Relaxed point defects in SbRb (P21/c)

Each is one defect in a periodic cell, named by the atoms that it adds and removes. Nearby atoms may have rearranged, and its site needn't be the most stable one. Unless it was free, the lattice is the bulk crystal's, which may come from another functional.

One Sb vacancy (Rb24Sb23, charge +1), relaxed in r2SCAN+rVV10:
47
Lattice="-7.3542 7.1413 -0.0683 -1.592 0 -12.6215 -7.3542 -14.2826 -0.0683" pbc="T T T"
Rb -7.35 -9.486 -12.322
Rb -7.268 -2.343 -12.328
Rb -7.366 4.734 -12.321
Sb -7.22 1.251 -11.054
Sb -7.307 -5.996 -11.003
Rb -11.44 -0.622 -10.653
Rb -11.323 -7.933 -10.601
Rb -4.034 -0.652 -10.469
Sb -13.208 -4.885 -10.198
Sb -5.259 -4.282 -9.962
Sb -5.305 2.978 -9.794
Sb -15.002 -7.142 -9.643
Sb -8.121 -0.7 -9.125
Sb -8.036 -7.946 -8.997
Rb -9.514 -4.25 -8.571
Rb -9.32 2.773 -8.46
Rb -9.35 -11.357 -8.38
Sb -13.331 -2.673 -8.304
Sb -6.134 -2.392 -7.977
Sb -6.403 5.012 -8.046
Rb -6.118 -5.908 -6.719
Rb -6.077 1.211 -6.686
Rb -13.351 -5.918 -6.572
Rb -2.678 -1.19 -6.077
Rb -10.259 -8.341 -6.007
Rb -10.215 -1.24 -6.033
Sb -10.127 -4.791 -4.763
Sb -10.159 2.362 -4.8
Sb -10.145 -11.913 -4.747
Rb -6.999 -9.961 -4.309
Rb -6.983 -2.868 -4.294
Rb -7.028 4.296 -4.273
Sb -8.148 0.688 -3.675
Sb -8.131 -13.558 -3.58
Sb -8.121 -6.45 -3.617
Sb -11.095 -9.99 -2.82
Sb -11.039 -2.886 -2.795
Sb -3.679 -2.843 -2.794
Rb -4.848 0.657 -2.167
Rb -12.174 -6.398 -2.099
Rb -4.788 -6.43 -2.129
Sb -9.067 -8.348 -1.663
Sb -9.002 -1.226 -1.69
Sb -1.667 -1.225 -1.583
Rb -8.946 2.355 -0.486
Rb -9.146 -11.913 -0.421
Rb -8.914 -4.769 -0.398

One Sb vacancy (Rb24Sb23, charge -1), relaxed in r2SCAN+rVV10:
47
Lattice="-7.3542 7.1413 -0.0683 -1.592 0 -12.6215 -7.3542 -14.2826 -0.0683" pbc="T T T"
Rb -7.33 -2.295 -12.355
Rb -7.329 4.805 -12.286
Rb -7.347 -9.343 -12.072
Sb -14.64 -5.924 -11.154
Sb -7.439 -5.79 -11.125
Sb -7.203 1.283 -11.065
Rb -11.33 -7.708 -10.604
Rb -11.625 -0.664 -10.515
Rb -4.109 -0.694 -10.547
Sb -12.614 -4.296 -9.977
Sb -5.305 -4.224 -10.021
Sb -5.131 2.915 -9.946
Sb -8.156 -0.605 -9.101
Sb -8.119 6.428 -9.081
Rb -9.377 -4.086 -8.562
Rb -9.338 2.916 -8.522
Rb -9.185 -11.514 -8.362
Sb -6.157 -2.352 -7.999
Sb -6.048 4.801 -7.975
Sb -6.114 -9.661 -7.829
Rb -6.376 -6.131 -7.099
Rb -13.303 -5.99 -6.753
Rb -6.097 1.237 -6.748
Rb -10.148 -8.467 -6.023
Rb -10.309 -1.223 -6.018
Rb -2.895 -1.208 -5.983
Sb -10.17 -4.811 -4.784
Sb -10.166 2.359 -4.832
Sb -10.186 -11.946 -4.735
Rb -7.009 -2.924 -4.342
Rb -6.999 4.266 -4.287
Rb -6.948 -10.075 -4.247
Sb -8.127 -13.608 -3.672
Sb -8.121 -6.495 -3.731
Sb -8.15 0.686 -3.689
Sb -11.054 -10.023 -2.765
Sb -11.044 -2.889 -2.767
Sb -3.692 -2.871 -2.792
Rb -12.15 -6.447 -2.164
Rb -4.841 -6.426 -2.148
Rb -4.845 0.663 -2.119
Sb -8.981 -8.366 -1.697
Sb -9.01 -1.216 -1.695
Sb -1.661 -1.236 -1.633
Rb -8.906 -11.945 -0.464
Rb -8.907 -4.756 -0.463
Rb -9.023 2.328 -0.449

One Sb vacancy (Rb24Sb23, charge -2, atomic moments summing to 0.4 μB), relaxed in r2SCAN+rVV10:
47
Lattice="-7.3542 7.1413 -0.0683 -1.592 0 -12.6215 -7.3542 -14.2826 -0.0683" pbc="T T T"
Rb -7.335 -2.277 -12.319
Rb -7.317 4.785 -12.279
Rb -7.405 -9.353 -12.03
Sb -14.686 -5.995 -11.139
Sb -7.441 -5.777 -11.083
Sb -7.228 1.292 -11.039
Rb -11.307 -7.728 -10.585
Rb -11.615 -0.672 -10.56
Rb -4.103 -0.654 -10.531
Sb -12.632 -4.343 -10.036
Sb -5.273 -4.205 -10.021
Sb -5.1 2.949 -9.938
Sb -8.172 -0.622 -9.078
Sb -8.156 6.378 -9.048
Rb -9.457 -4.024 -8.559
Rb -9.346 2.881 -8.476
Rb -9.149 -11.516 -8.374
Sb -6.154 -2.361 -7.985
Sb -6.051 -9.696 -7.855
Sb -6.041 4.808 -7.943
Rb -6.577 -6.179 -7.278
Rb -13.301 -6.002 -6.777
Rb -6.062 1.237 -6.77
Rb -10.189 -8.482 -6.022
Rb -10.36 -1.173 -5.991
Rb -2.912 -1.22 -5.961
Sb -10.191 -4.826 -4.846
Sb -10.18 2.379 -4.798
Sb -10.161 -11.961 -4.745
Rb -7.022 -2.924 -4.352
Rb -6.915 -10.081 -4.264
Rb -6.996 4.271 -4.272
Sb -8.11 -6.479 -3.787
Sb -8.103 -13.615 -3.665
Sb -8.128 0.717 -3.714
Sb -11.043 -10.032 -2.769
Sb -10.988 -2.878 -2.748
Sb -3.708 -2.866 -2.75
Rb -12.112 -6.42 -2.165
Rb -4.849 -6.441 -2.116
Rb -4.85 0.675 -2.098
Sb -8.947 -8.359 -1.73
Sb -8.943 -1.167 -1.68
Sb -1.66 -1.224 -1.614
Rb -8.896 -11.927 -0.459
Rb -8.863 -4.76 -0.498
Rb -8.977 2.343 -0.446

One interstitial Rb atom (Rb25Sb24, charge +1), relaxed in r2SCAN+rVV10:
49
Lattice="-7.3542 7.1413 -0.0683 -1.592 0 -12.6215 -7.3542 -14.2826 -0.0683" pbc="T T T"
Rb -14.033 -9.045 -12.726
Rb -7.25 -9.466 -12.341
Rb -7.373 -2.428 -12.255
Sb -14.563 -5.777 -11.169
Sb -7.16 -5.931 -11.079
Rb -9.364 4.107 -11.081
Sb -7.508 1.082 -11.035
Rb -11.355 -0.724 -10.605
Rb -11.455 -7.749 -10.451
Rb -4.341 -0.43 -10.471
Sb -12.502 -4.208 -9.989
Sb -5.558 2.972 -10.05
Sb -5.133 -4.304 -9.904
Sb -8.112 -7.821 -9.135
Sb -8.237 6.732 -9.097
Sb -8.095 -0.847 -8.977
Rb -9.401 -11.282 -8.587
Rb -9.197 -4.323 -8.475
Sb -6.122 -9.48 -7.982
Rb -9.295 2.424 -8.014
Sb -6.416 4.806 -8.004
Sb -5.993 -2.427 -7.917
Rb -13.505 -5.862 -6.769
Rb -6.086 -5.963 -6.704
Rb -5.89 1.182 -6.709
Rb -10.254 -8.37 -6.107
Rb -10.295 -1.276 -6.016
Rb -2.739 -1.34 -5.963
Sb -10.002 -12.081 -4.862
Sb -10.159 -4.798 -4.87
Sb -10.251 2.326 -4.625
Rb -7.012 -10.03 -4.314
Rb -6.965 -2.928 -4.316
Rb -7.036 4.186 -4.193
Sb -8.171 -6.47 -3.714
Sb -8.159 0.62 -3.723
Sb -8.056 -13.721 -3.6
Sb -10.961 -10.142 -2.998
Sb -11.063 -2.932 -2.869
Sb -3.747 -2.848 -2.649
Rb -12.103 -6.378 -2.343
Rb -4.959 -6.615 -2.179
Rb -4.833 0.69 -2.113
Sb -9.027 -8.407 -1.758
Sb -9.001 -1.339 -1.758
Sb -1.661 -1.275 -1.505
Rb -9.328 2.02 -0.642
Rb -8.874 -11.91 -0.459
Rb -8.932 -4.839 -0.45

One interstitial Sb atom (Rb24Sb25, charge +1), relaxed in r2SCAN+rVV10:
49
Lattice="-7.3542 7.1413 -0.0683 -1.592 0 -12.6215 -7.3542 -14.2826 -0.0683" pbc="T T T"
Rb -7.349 -9.524 -12.459
Rb -7.358 -2.238 -12.327
Rb -7.627 4.694 -12.308
Sb -7.094 -5.732 -11.302
Sb -14.849 -5.947 -11.091
Sb -7.394 1.203 -11.054
Rb -11.867 -8.03 -10.874
Rb -11.539 -0.737 -10.589
Rb -4.183 -0.637 -10.544
Sb -12.555 -4.468 -10.332
Sb -5.209 -4.185 -9.88
Sb -5.366 2.836 -9.944
Sb -8.629 -7.508 -9.701
Sb -8.226 -0.657 -9.042
Sb -8.251 6.407 -9.031
Rb -9.228 -4.222 -8.556
Rb -9.49 -11.551 -8.35
Rb -9.326 2.837 -8.4
Sb -6.177 -2.28 -7.951
Sb -6.222 4.718 -7.966
Sb -12.521 -3.034 -7.918
Sb -7.479 -8.72 -7.53
Rb -13.477 -6.182 -6.698
Rb -5.967 -5.665 -6.6
Rb -6.111 1.226 -6.635
Rb -10.542 -8.354 -5.891
Rb -10.121 -1.177 -5.92
Rb -2.943 -1.219 -5.883
Sb -10.149 -4.814 -4.831
Sb -10.214 -11.919 -4.673
Sb -10.127 2.374 -4.739
Rb -6.982 -10.108 -4.272
Rb -7.058 -2.849 -4.233
Rb -7.035 4.265 -4.188
Sb -8.136 -6.504 -3.766
Sb -8.197 -13.615 -3.589
Sb -8.131 0.706 -3.579
Sb -11.017 -2.945 -2.817
Sb -11.092 -10.008 -2.693
Sb -3.774 -2.913 -2.717
Rb -4.837 -6.54 -2.275
Rb -12.161 -6.437 -2.156
Rb -4.864 0.682 -2.072
Sb -8.974 -8.366 -1.739
Sb -9.046 -1.244 -1.666
Sb -1.769 -1.249 -1.574
Rb -8.742 -4.833 -0.57
Rb -9.001 -11.93 -0.419
Rb -9.122 2.29 -0.415

One interstitial Sb atom (Rb24Sb25, charge +3), loosely relaxed in r2SCAN+rVV10:
49
Lattice="-7.3542 7.1413 -0.0683 -1.592 0 -12.6215 -7.3542 -14.2826 -0.0683" pbc="T T T"
Rb -7.428 -9.595 -12.308
Rb -7.547 -2.268 -12.196
Rb -6.94 4.977 -12.125
Sb -14.599 -5.895 -11.064
Sb -7.347 -5.84 -11.035
Sb -7.099 1.186 -10.949
Rb -11.372 -7.766 -10.557
Rb -11.398 -0.769 -10.608
Rb -4.004 -0.713 -10.509
Sb -12.573 -4.266 -9.931
Sb -5.078 2.853 -9.883
Sb -5.271 -4.281 -9.847
Sb -8.071 -7.94 -9.143
Sb -8.145 -0.644 -8.997
Sb -8.092 6.459 -9.038
Rb -9.224 2.892 -8.531
Rb -9.214 -11.465 -8.39
Rb -9.326 -4.275 -8.357
Sb -6.069 4.769 -7.998
Sb -6.084 -9.474 -7.928
Sb -6.183 -2.322 -7.924
Rb -13.436 -5.94 -6.726
Rb -5.99 1.258 -6.735
Rb -6.185 -5.945 -6.644
Rb -2.971 -1.291 -6.064
Rb -10.33 -8.459 -6.045
Rb -10.297 -1.207 -6.026
Sb -10.363 -4.701 -4.761
Sb -10.241 -12.021 -4.736
Sb -10.276 2.337 -4.672
Rb -7.043 4.284 -4.434
Rb -7.133 -10.084 -4.243
Rb -7.124 -2.895 -4.144
Sb -8.161 0.668 -3.834
Sb -8.28 -13.789 -3.713
Sb -8.438 -6.478 -3.726
Sb -11.193 -10.137 -2.807
Sb -11.168 -2.821 -2.775
Rb -5.272 -6.727 -2.46
Sb -3.551 -3.177 -2.315
Rb -12.323 -6.503 -2.208
Rb -4.713 0.448 -2.144
Sb -9.19 -8.409 -1.708
Sb -9.22 -0.948 -1.726
Sb -1.51 -1.244 -1.476
Rb -7.433 2.616 -0.958
Rb -9.142 -4.783 -0.494
Rb -8.952 -11.938 -0.449
Sb -3.316 -5.175 -0.058

One interstitial Sb atom (Rb24Sb25, charge -1), loosely relaxed in r2SCAN+rVV10:
49
Lattice="-7.3542 7.1413 -0.0683 -1.592 0 -12.6215 -7.3542 -14.2826 -0.0683" pbc="T T T"
Rb -7.452 -9.596 -12.554
Rb -7.314 -2.174 -12.354
Rb -7.498 4.692 -12.356
Sb -7.143 -5.647 -11.335
Sb -14.932 -6.125 -11.218
Sb -7.286 1.291 -11.094
Rb -11.778 -7.93 -10.715
Rb -4.14 -0.63 -10.476
Sb -12.712 -4.439 -10.444
Rb -11.88 -0.79 -10.339
Sb -5.228 2.844 -9.878
Sb -5.293 -4.143 -9.826
Sb -8.454 -7.646 -9.683
Sb -8.331 -0.587 -9.184
Sb -8.24 6.37 -9.015
Rb -9.241 -4.312 -8.637
Rb -9.007 -11.303 -8.51
Rb -9.337 2.869 -8.487
Sb -6.332 -2.166 -7.964
Sb -12.586 -3.376 -7.876
Sb -6.18 4.703 -7.938
Sb -7.032 -8.366 -7.434
Rb -6.173 1.244 -6.668
Rb -13.468 -6.394 -6.48
Rb -5.99 -5.31 -6.351
Rb -10.315 -8.345 -6.074
Rb -10.306 -1.191 -6.077
Rb -2.971 -1.216 -5.953
Sb -10.174 -11.979 -4.784
Sb -10.119 -4.853 -4.81
Sb -10.072 2.33 -4.771
Rb -7.019 -10.085 -4.316
Rb -7.174 -2.788 -4.187
Rb -7.064 4.251 -4.184
Sb -8.138 -6.53 -3.635
Sb -8.231 -13.665 -3.525
Sb -8.136 0.667 -3.535
Sb -11.105 -10.039 -2.854
Sb -11.041 -2.942 -2.861
Sb -3.789 -2.964 -2.778
Rb -12.143 -6.454 -2.177
Rb -4.819 -6.531 -2.246
Rb -4.839 0.691 -2.137
Sb -9.071 -8.422 -1.681
Sb -9.106 -1.258 -1.602
Sb -1.823 -1.319 -1.537
Rb -8.792 -4.823 -0.495
Rb -9.103 -11.96 -0.404
Rb -9.154 2.244 -0.321

One interstitial Sb atom (Rb24Sb25, charge -3), relaxed in r2SCAN+rVV10:
49
Lattice="-7.3542 7.1413 -0.0683 -1.592 0 -12.6215 -7.3542 -14.2826 -0.0683" pbc="T T T"
Sb -4.993 -3.636 -12.457
Rb -7.407 -9.369 -12.335
Rb -7.272 4.94 -12.217
Rb -8.099 -2.356 -11.929
Sb -14.61 -5.72 -11.208
Sb -7.183 1.325 -11.058
Sb -7.586 -5.983 -10.974
Rb -11.588 -0.342 -10.744
Rb -11.499 -7.715 -10.575
Rb -4.255 -0.773 -10.517
Sb -12.55 -4.066 -10.08
Sb -5.158 2.95 -9.912
Sb -5.573 -4.326 -9.623
Sb -8.15 6.612 -9.156
Sb -8.251 -0.428 -8.993
Sb -8.362 -7.899 -8.944
Rb -9.408 3.057 -8.709
Rb -9.262 -11.395 -8.42
Rb -9.328 -4.232 -8.365
Sb -6.126 -9.418 -7.965
Sb -6.155 4.868 -7.992
Sb -6.315 -2.213 -7.732
Rb -13.298 -5.835 -6.895
Rb -6.099 1.355 -6.727
Rb -6.105 -5.995 -6.53
Rb -10.24 -1.307 -6.101
Rb -2.909 -1.156 -6.053
Rb -10.327 -8.382 -5.895
Sb -9.968 2.285 -5.019
Sb -10.2 -11.913 -4.809
Sb -10.107 -4.849 -4.748
Rb -7.004 4.343 -4.431
Rb -7.017 -9.994 -4.287
Rb -6.854 -3.054 -4.142
Sb -8.02 0.398 -3.888
Sb -8.005 -13.471 -3.827
Sb -8.122 -6.583 -3.505
Sb -11.096 -2.893 -2.852
Sb -3.359 -2.918 -2.878
Sb -11.167 -10.147 -2.745
Rb -12.198 -6.506 -2.247
Rb -4.651 0.407 -2.154
Rb -4.583 -6.279 -2.039
Sb -9.006 -1.321 -1.752
Sb -1.402 -1.166 -1.677
Sb -9.093 -8.528 -1.569
Rb -7.807 2.374 -1.056
Rb -9.095 -4.889 -0.483
Rb -8.955 -12.035 -0.435

One interstitial Sb atom (Rb24Sb25, charge -2, atomic moments summing to 0.4 μB), loosely relaxed in r2SCAN+rVV10:
49
Lattice="-7.3542 7.1413 -0.0683 -1.592 0 -12.6215 -7.3542 -14.2826 -0.0683" pbc="T T T"
Sb -5.019 -3.643 -12.459
Rb -7.429 -9.378 -12.316
Rb -7.275 4.938 -12.221
Rb -8.112 -2.346 -11.933
Sb -14.581 -5.75 -11.184
Sb -7.177 1.318 -11.042
Sb -7.541 -5.975 -10.935
Rb -11.568 -0.353 -10.754
Rb -11.469 -7.706 -10.573
Rb -4.245 -0.775 -10.532
Sb -12.542 -4.056 -10.088
Sb -5.158 2.972 -9.925
Sb -5.556 -4.327 -9.621
Sb -8.16 6.622 -9.136
Sb -8.253 -0.426 -8.988
Sb -8.34 -7.89 -8.909
Rb -9.405 3.049 -8.698
Rb -9.262 -11.391 -8.421
Rb -9.342 -4.247 -8.353
Sb -6.118 -9.425 -7.964
Sb -6.179 4.881 -8.018
Sb -6.344 -2.224 -7.769
Rb -13.299 -5.826 -6.897
Rb -6.096 1.36 -6.746
Rb -6.103 -6.005 -6.529
Rb -10.23 -1.315 -6.097
Rb -2.898 -1.163 -6.051
Rb -10.341 -8.392 -5.896
Sb -9.943 2.266 -4.987
Sb -10.203 -11.909 -4.807
Sb -10.089 -4.847 -4.724
Rb -6.985 4.35 -4.435
Rb -7.03 -9.988 -4.289
Rb -6.846 -3.048 -4.146
Sb -8.002 0.4 -3.901
Sb -8.017 -13.476 -3.842
Sb -8.132 -6.585 -3.526
Sb -3.35 -2.927 -2.876
Sb -11.104 -2.905 -2.842
Sb -11.175 -10.164 -2.734
Rb -12.226 -6.511 -2.24
Rb -4.667 0.401 -2.139
Rb -4.608 -6.288 -2.039
Sb -9.02 -1.295 -1.786
Sb -1.395 -1.158 -1.712
Sb -9.13 -8.504 -1.595
Rb -7.825 2.38 -1.057
Rb -9.086 -4.878 -0.481
Rb -8.941 -12.019 -0.436

Rb in place of one Sb atom (Rb25Sb23, charge +2), relaxed in r2SCAN+rVV10:
48
Lattice="-7.3542 7.1413 -0.0683 -1.592 0 -12.6215 -7.3542 -14.2826 -0.0683" pbc="T T T"
Rb -7.209 -9.273 -12.34
Rb -7.264 -2.352 -12.247
Rb -7.369 4.593 -12.229
Sb -7.234 -5.903 -10.975
Sb -7.193 1.228 -10.955
Rb -11.329 -7.927 -10.555
Rb -11.373 -0.59 -10.569
Rb -4.048 -0.673 -10.337
Sb -13.186 -4.821 -10.077
Sb -5.188 -4.249 -9.865
Sb -5.295 2.97 -9.66
Sb -14.966 -7.162 -9.473
Sb -8.023 -7.883 -9.028
Sb -8.093 -0.705 -9.03
Rb -9.471 -4.225 -8.582
Rb -9.328 -11.338 -8.352
Rb -9.272 2.77 -8.352
Sb -13.372 -2.598 -8.228
Sb -6.102 -2.381 -7.887
Sb -6.357 4.998 -7.913
Rb -6.134 -5.886 -6.661
Rb -6.07 1.179 -6.569
Rb -13.337 -5.831 -6.521
Rb -10.133 -8.394 -6.078
Rb -10.24 -1.214 -6.007
Rb -2.628 -1.174 -6.025
Sb -9.891 -4.747 -4.872
Sb -10.119 -11.989 -4.723
Sb -10.162 2.411 -4.712
Rb -7.018 -9.958 -4.233
Rb -6.886 -2.831 -4.203
Rb -7.108 4.289 -4.195
Sb -8.076 -6.524 -3.569
Sb -8.226 0.642 -3.595
Sb -8.091 -13.506 -3.449
Rb -11.974 -6.653 -2.981
Sb -11.172 -10.047 -2.917
Sb -11.027 -3.029 -2.839
Sb -3.627 -2.805 -2.681
Rb -4.919 0.585 -2.183
Rb -4.76 -6.398 -2.098
Sb -9.191 -8.383 -1.65
Sb -9.082 -1.301 -1.638
Sb -1.624 -1.175 -1.457
Rb -9.668 -11.894 -0.41
Rb -8.909 -4.809 -0.369
Rb -8.965 2.313 -0.393
Rb -13.633 -5.893 -0.166

Rb in place of one Sb atom (Rb25Sb23, charge -2), loosely relaxed in r2SCAN+rVV10:
48
Lattice="-7.3542 7.1413 -0.0683 -1.592 0 -12.6215 -7.3542 -14.2826 -0.0683" pbc="T T T"
Rb -7.262 -9.41 -12.503
Rb -7.272 -2.208 -12.325
Rb -7.561 4.73 -12.288
Sb -7.271 -5.724 -11.283
Sb -14.857 -5.913 -11.137
Sb -7.208 1.324 -11.038
Rb -11.814 -7.822 -10.875
Rb -11.591 -0.649 -10.576
Rb -4.112 -0.627 -10.505
Sb -12.688 -4.296 -10.14
Sb -5.244 -4.162 -9.931
Sb -5.071 2.955 -9.888
Sb -8.167 -0.589 -9.104
Sb -8.16 6.346 -9.078
Rb -8.621 -7.903 -8.865
Rb -9.413 -4.013 -8.691
Rb -9.283 2.895 -8.479
Rb -9.144 -11.655 -8.203
Sb -6.185 -2.298 -7.928
Sb -6.029 4.81 -7.916
Sb -13.165 -2.601 -7.845
Rb -13.245 -6.011 -6.859
Rb -5.951 -5.904 -6.786
Rb -6.069 1.25 -6.721
Rb -10.131 -1.258 -6.014
Rb -2.9 -1.204 -5.954
Rb -10.556 -8.515 -5.698
Sb -10.116 -4.945 -5.079
Sb -10.133 2.373 -4.836
Sb -10.193 -11.954 -4.64
Rb -6.886 -10.103 -4.291
Rb -7.114 -2.916 -4.26
Rb -7.006 4.263 -4.233
Sb -8.098 -6.58 -3.892
Sb -8.116 0.742 -3.653
Sb -8.092 -13.606 -3.642
Sb -10.845 -2.933 -2.881
Sb -3.736 -2.868 -2.81
Sb -11.092 -10.076 -2.592
Rb -4.812 -6.482 -2.242
Rb -12.082 -6.351 -2.198
Rb -4.891 0.646 -2.059
Sb -8.948 -8.346 -1.754
Sb -1.708 -1.235 -1.629
Sb -8.93 -1.129 -1.614
Rb -8.779 -4.756 -0.54
Rb -8.925 -11.934 -0.409
Rb -9.146 2.328 -0.436

Rb in place of one Sb atom (Rb25Sb23, charge +1, atomic moments summing to 0.4 μB), loosely relaxed in r2SCAN+rVV10:
48
Lattice="-7.3542 7.1413 -0.0683 -1.592 0 -12.6215 -7.3542 -14.2826 -0.0683" pbc="T T T"
Rb -15.208 -5.866 -12.713
Rb -7.177 -9.268 -12.278
Rb -7.268 -2.328 -12.246
Rb -7.361 4.586 -12.179
Sb -7.235 -5.854 -11.003
Sb -7.2 1.191 -10.98
Rb -11.394 -0.591 -10.556
Rb -11.377 -7.926 -10.527
Rb -4.026 -0.674 -10.32
Sb -13.171 -4.732 -10.016
Sb -5.185 -4.214 -9.884
Sb -5.268 2.892 -9.675
Sb -14.941 -7.234 -9.474
Sb -8.057 -7.806 -9.029
Sb -8.119 -0.731 -9.036
Rb -9.511 -4.226 -8.595
Rb -9.271 -11.346 -8.404
Rb -9.27 2.765 -8.383
Sb -6.007 -9.59 -8.115
Sb -6.116 -2.374 -7.881
Sb -6.352 4.909 -7.898
Rb -6.116 -5.886 -6.679
Rb -13.36 -5.817 -6.577
Rb -6.075 1.184 -6.577
Rb -10.158 -8.415 -6.113
Rb -2.59 -1.178 -6.089
Rb -10.266 -1.227 -6.01
Sb -9.919 -4.751 -4.865
Sb -10.102 -11.991 -4.743
Sb -10.178 2.393 -4.721
Rb -7.012 -9.957 -4.266
Rb -6.909 -2.847 -4.213
Rb -7.096 4.274 -4.197
Sb -8.091 -6.526 -3.578
Sb -8.231 0.638 -3.598
Sb -8.088 -13.507 -3.442
Sb -11.151 -10.055 -2.914
Rb -11.98 -6.663 -2.942
Sb -11.042 -3.035 -2.82
Sb -3.62 -2.799 -2.703
Rb -4.912 0.589 -2.187
Rb -4.769 -6.407 -2.102
Sb -9.167 -8.395 -1.643
Sb -9.086 -1.302 -1.638
Sb -1.621 -1.18 -1.45
Rb -9.646 -11.913 -0.406
Rb -8.966 2.322 -0.396
Rb -8.914 -4.816 -0.341

Rb in place of one Sb atom (Rb25Sb23, charge -1, atomic moments summing to 0.4 μB), relaxed in r2SCAN+rVV10:
48
Lattice="-7.3542 7.1413 -0.0683 -1.592 0 -12.6215 -7.3542 -14.2826 -0.0683" pbc="T T T"
Rb -7.247 -9.411 -12.489
Rb -7.26 -2.233 -12.329
Rb -7.56 4.729 -12.283
Sb -7.292 -5.708 -11.301
Sb -14.828 -5.905 -11.12
Sb -7.198 1.324 -11.043
Rb -11.795 -7.822 -10.894
Rb -11.588 -0.654 -10.572
Rb -4.099 -0.648 -10.504
Sb -12.671 -4.29 -10.137
Sb -5.256 -4.194 -9.935
Sb -5.093 2.941 -9.904
Sb -8.145 -0.577 -9.106
Sb -8.146 6.378 -9.049
Rb -8.622 -7.885 -8.868
Rb -9.41 -3.994 -8.688
Rb -9.283 2.908 -8.492
Rb -9.164 -11.649 -8.21
Sb -13.18 -2.594 -7.855
Sb -6.185 -2.32 -7.946
Sb -6.021 4.816 -7.941
Rb -13.25 -6.003 -6.841
Rb -5.917 -5.912 -6.768
Rb -6.077 1.248 -6.717
Rb -10.137 -1.24 -6.029
Rb -2.9 -1.196 -5.951
Rb -10.537 -8.489 -5.685
Sb -10.119 -4.887 -4.976
Sb -10.123 2.38 -4.823
Sb -10.209 -11.956 -4.622
Rb -6.909 -10.105 -4.308
Rb -7.051 -2.902 -4.301
Rb -7.011 4.263 -4.232
Sb -8.098 -6.581 -3.883
Sb -8.116 0.72 -3.662
Sb -8.099 -13.596 -3.635
Sb -10.926 -2.935 -2.883
Sb -3.735 -2.863 -2.807
Sb -11.083 -10.069 -2.592
Rb -4.812 -6.463 -2.244
Rb -12.101 -6.384 -2.178
Rb -4.882 0.643 -2.065
Sb -8.939 -8.358 -1.755
Sb -8.983 -1.191 -1.685
Sb -1.709 -1.236 -1.633
Rb -8.78 -4.771 -0.541
Rb -8.934 -11.951 -0.403
Rb -9.141 2.303 -0.437

Sb in place of one Rb atom (Rb23Sb25, charge +2), relaxed in r2SCAN+rVV10:
48
Lattice="-7.3542 7.1413 -0.0683 -1.592 0 -12.6215 -7.3542 -14.2826 -0.0683" pbc="T T T"
Rb -7.356 -2.308 -12.348
Rb -7.451 4.76 -12.344
Sb -7.208 -9.764 -11.742
Sb -14.561 -5.694 -11.218
Sb -7.333 -6.055 -11.081
Sb -7.376 1.213 -11.021
Rb -11.448 -7.832 -10.773
Rb -11.362 -0.568 -10.709
Rb -4.198 -0.68 -10.632
Sb -12.53 -3.973 -10.192
Sb -5.323 -4.339 -10.04
Sb -5.339 2.89 -9.927
Sb -8.102 -8.221 -9.321
Sb -8.187 6.613 -9.168
Sb -8.15 -0.72 -9.038
Rb -9.245 -4.279 -8.494
Rb -9.387 2.881 -8.459
Rb -9.424 -11.473 -8.384
Sb -6.223 4.907 -8.091
Sb -6.096 -2.437 -8.03
Sb -6.029 -9.539 -7.876
Rb -13.483 -5.908 -6.72
Rb -5.979 -5.941 -6.74
Rb -6.085 1.2 -6.684
Rb -10.299 -8.382 -6.021
Rb -10.201 -1.207 -5.946
Rb -2.868 -1.222 -5.943
Sb -10.244 -4.761 -4.776
Sb -10.18 -11.882 -4.749
Sb -10.158 2.338 -4.739
Rb -6.985 -2.899 -4.322
Rb -7.008 4.274 -4.264
Rb -6.976 -10.046 -4.135
Sb -8.146 -6.458 -3.814
Sb -8.167 -13.578 -3.655
Sb -8.109 0.665 -3.674
Sb -11.056 -9.99 -2.768
Sb -11.033 -2.886 -2.709
Sb -3.718 -2.875 -2.744
Rb -12.23 -6.424 -2.21
Rb -4.878 -6.631 -2.096
Rb -4.798 0.72 -2.095
Sb -9.033 -8.254 -1.759
Sb -8.946 -1.231 -1.692
Sb -1.684 -1.204 -1.626
Rb -8.766 -4.774 -0.573
Rb -8.803 -11.757 -0.459
Rb -8.984 2.345 -0.534

Sb in place of one Rb atom (Rb23Sb25, charge -2), loosely relaxed in r2SCAN+rVV10:
48
Lattice="-7.3542 7.1413 -0.0683 -1.592 0 -12.6215 -7.3542 -14.2826 -0.0683" pbc="T T T"
Rb -7.368 4.777 -12.378
Rb -7.268 -2.208 -12.28
Sb -8.464 -8.758 -12.091
Sb -14.647 -5.996 -11.084
Sb -6.996 -5.61 -11.058
Sb -7.343 1.273 -11.084
Rb -11.912 -1.075 -11.011
Rb -11.595 -7.874 -10.587
Rb -4.061 -0.531 -10.505
Sb -12.619 -4.383 -9.91
Sb -5.282 2.867 -9.948
Sb -5.102 -3.939 -9.754
Sb -7.996 -7.785 -9.408
Sb -8.353 -0.604 -9.138
Sb -8.144 6.386 -9.042
Rb -9.262 -11.298 -8.69
Rb -9.27 -4.205 -8.574
Rb -9.215 2.878 -8.395
Sb -6.129 -9.563 -7.932
Sb -6.259 -2.099 -7.883
Sb -6.098 4.739 -7.906
Rb -6.013 -5.914 -6.847
Rb -13.454 -5.975 -6.711
Rb -6.049 1.284 -6.687
Rb -10.073 -8.414 -6.124
Rb -10.201 -1.235 -6.012
Rb -2.909 -1.251 -5.943
Sb -10.11 -12.002 -4.873
Sb -10.077 -4.792 -4.913
Sb -10.2 2.32 -4.713
Rb -6.932 -2.94 -4.305
Rb -7.064 4.275 -4.235
Rb -6.925 -10.069 -4.149
Sb -8.057 -6.473 -3.794
Sb -8.08 0.721 -3.67
Sb -8.121 -13.64 -3.617
Sb -11.059 -10.061 -2.951
Sb -10.901 -2.989 -2.797
Sb -3.714 -2.913 -2.673
Rb -12.082 -6.409 -2.214
Rb -4.768 0.749 -2.125
Rb -4.882 -6.746 -2.027
Sb -8.862 -1.274 -1.769
Sb -9.003 -8.346 -1.734
Sb -1.69 -1.235 -1.553
Rb -8.721 -11.771 -0.413
Rb -8.741 -4.939 -0.378
Rb -9.09 2.25 -0.333
